Relaxed structures: Cs3K2AuAs2

In Cs3K2AuAs2, every As atom was replaced by P, Sb or Bi. Each began in the structure of Cs3K2AuAs2, and the atoms and the lattice relaxed within its symmetry.

Cs3K2AuAs2 (R-3m), relaxed in HSE06 (VASP):
{"group": "R-3m", "cell": {"a": 6.07, "c": 27.9}, "sites": [["As", "6c", 0, 0, 0.4097], ["Au", "3b", 0, 0, 0.5], ["Cs", "3a", 0, 0, 0], ["Cs", "6c", 0, 0, 0.1354], ["K", "6c", 0, 0, 0.2856]]}

Cs3K2AuAs2 (R-3m), relaxed in PBEsol (VASP):
{"group": "R-3m", "cell": {"a": 5.961, "c": 27.485}, "sites": [["As", "6c", 0, 0, 0.4088], ["Au", "3b", 0, 0, 0.5], ["Cs", "3a", 0, 0, 0], ["Cs", "6c", 0, 0, 0.1355], ["K", "6c", 0, 0, 0.2851]]}

Cs3K2AuP2 (R-3m), relaxed in PBEsol (VASP):
{"group": "R-3m", "cell": {"a": 5.887, "c": 26.729}, "sites": [["Au", "3b", 0, 0, 0.5], ["Cs", "3a", 0, 0, 0], ["Cs", "6c", 0, 0, 0.1354], ["K", "6c", 0, 0, 0.2859], ["P", "6c", 0, 0, 0.41]]}

Cs3K2AuP2 (R-3m), relaxed in r2SCAN (VASP):
{"group": "R-3m", "cell": {"a": 5.979, "c": 27.001}, "sites": [["Au", "3b", 0, 0, 0.5], ["Cs", "3a", 0, 0, 0], ["Cs", "6c", 0, 0, 0.1365], ["K", "6c", 0, 0, 0.2868], ["P", "6c", 0, 0, 0.4104]]}

Cs3K2AuSb2 (R-3m), relaxed in PBEsol (VASP):
{"group": "R-3m", "cell": {"a": 6.163, "c": 29.023}, "sites": [["Au", "3b", 0, 0, 0.5], ["Cs", "3a", 0, 0, 0], ["Cs", "6c", 0, 0, 0.1371], ["K", "6c", 0, 0, 0.2845], ["Sb", "6c", 0, 0, 0.4085]]}

Cs3K2AuBi2 (R-3m), relaxed in PBEsol (VASP):
{"group": "R-3m", "cell": {"a": 6.239, "c": 29.645}, "sites": [["Au", "3b", 0, 0, 0.5], ["Bi", "6c", 0, 0, 0.4075], ["Cs", "3a", 0, 0, 0], ["Cs", "6c", 0, 0, 0.1376], ["K", "6c", 0, 0, 0.2837]]}

Cs3K2AuSb2 (R-3m), held on the lattice of Cs3K2AuAs2, relaxed in HSE06 (VASP):
{"group": "R-3m", "cell": {"a": 6.071, "c": 27.901}, "sites": [["Au", "3b", 0, 0, 0.5], ["Cs", "3a", 0, 0, 0], ["Cs", "6c", 0, 0, 0.1374], ["K", "6c", 0, 0, 0.2833], ["Sb", "6c", 0, 0, 0.406]]}

Cs3K2AuSb2 (R-3m), held on the lattice of Cs3K2AuAs2, relaxed in PBEsol (VASP):
{"group": "R-3m", "cell": {"a": 5.961, "c": 27.481}, "sites": [["Au", "3b", 0, 0, 0.5], ["Cs", "3a", 0, 0, 0], ["Cs", "6c", 0, 0, 0.1376], ["K", "6c", 0, 0, 0.2823], ["Sb", "6c", 0, 0, 0.405]]}

Cs3K2AuSb2 (R-3m), held on the lattice of Cs3K2AuAs2, relaxed in r2SCAN (VASP):
{"group": "R-3m", "cell": {"a": 6.047, "c": 27.734}, "sites": [["Au", "3b", 0, 0, 0.5], ["Cs", "3a", 0, 0, 0], ["Cs", "6c", 0, 0, 0.1387], ["K", "6c", 0, 0, 0.283], ["Sb", "6c", 0, 0, 0.4055]]}
